Relaxed surfaces of V3S2C (P63/mmc)

Miller indices refer to the conventional cell with roughly a = 3.1 Å, c = 16.9 Å. A slab's termination, or an adsorbate's site, needn't be the most stable one. Unless it was free, the lattice is the bulk crystal's, which may come from another functional.

A (0001) slab (8 C, 16 S and 24 V atoms, net moment 1.3 μB), relaxed in r2SCAN with the first 24 atoms held:
48
Lattice="5.5109 0 0 0 6.35 0 0 0 31.4062" pbc="T T F"
V 3.672 0.006 12.103
V 0.917 1.582 12.103
V 3.672 3.181 12.103
V 0.917 4.757 12.103
C 2.755 1.593 13.051
C 0 3.169 13.051
C 2.755 4.768 13.051
C 0 6.344 13.051
V 1.839 0.006 13.999
V 4.594 1.582 13.999
V 1.839 3.181 13.999
V 4.594 4.757 13.999
S 3.671 0.032 15.703
S 0.916 1.555 15.703
S 3.671 3.207 15.703
S 0.916 4.73 15.703
V 4.591 1.653 17.263
V 1.836 3.11 17.263
V 4.591 4.828 17.263
V 1.836 6.285 17.263
S 3.671 0.032 18.823
S 0.916 1.555 18.823
S 3.671 3.207 18.823
S 0.916 4.73 18.823
S 4.554 1.422 7.364
S 1.802 3.35 7.365
V 0.847 1.706 8.905
V 3.603 3.062 8.903
V 3.738 0.064 8.986
V 0.984 4.701 8.99
S 1.826 0.058 10.286
S 4.581 4.71 10.29
S 4.605 1.591 10.461
S 1.85 3.173 10.463
V 1.836 0.03 20.457
V 4.588 4.73 20.469
V 4.582 1.552 20.567
V 1.833 3.209 20.567
C 2.829 1.64 21.541
C 0.074 3.119 21.544
C 2.68 4.776 21.492
C 5.44 6.339 21.491
V 1.043 1.426 22.38
V 3.796 3.339 22.385
V 0.773 4.895 22.516
V 3.53 6.216 22.518
S 1.784 0.11 24.104
S 4.539 4.658 24.107

A (0001) slab (8 C, 16 S and 24 V atoms), relaxed in r2SCAN with the first 20 atoms held:
48
Lattice="5.5109 0 0 0 6.35 0 0 0 29.7025" pbc="T T F"
V 0.92 1.653 12.44
V 3.675 3.11 12.44
V 0.92 4.828 12.44
V 3.675 6.285 12.44
S 1.839 0.032 13.999
S 4.595 1.555 13.999
S 1.839 3.207 13.999
S 4.595 4.73 13.999
V 3.672 0.006 15.703
V 0.917 1.582 15.703
V 3.672 3.181 15.703
V 0.917 4.757 15.703
C 2.755 1.593 16.651
C 0 3.169 16.651
C 2.755 4.768 16.651
C 0 6.344 16.651
V 1.839 0.006 17.599
V 4.594 1.582 17.599
V 1.839 3.181 17.599
V 4.594 4.757 17.599
V 1.831 0.005 7.319
V 4.587 1.582 7.319
V 1.831 3.18 7.319
V 4.587 4.757 7.319
C 5.506 0.018 8.183
C 2.75 1.57 8.183
C 5.506 3.193 8.183
C 2.75 4.745 8.183
V 0.907 1.596 9.221
V 3.663 3.166 9.221
V 0.907 4.771 9.221
V 3.663 6.341 9.221
S 1.838 0.034 10.882
S 4.594 1.553 10.882
S 1.838 3.209 10.882
S 4.594 4.728 10.882
S 0.92 1.589 19.301
S 3.676 3.173 19.301
S 0.92 4.764 19.301
S 3.676 6.348 19.301
V 1.84 0.002 20.769
V 4.595 1.586 20.769
V 1.84 3.177 20.769
V 4.595 4.761 20.769
S 0.92 1.588 22.243
S 3.676 3.174 22.243
S 0.92 4.763 22.243
S 3.676 6.349 22.243
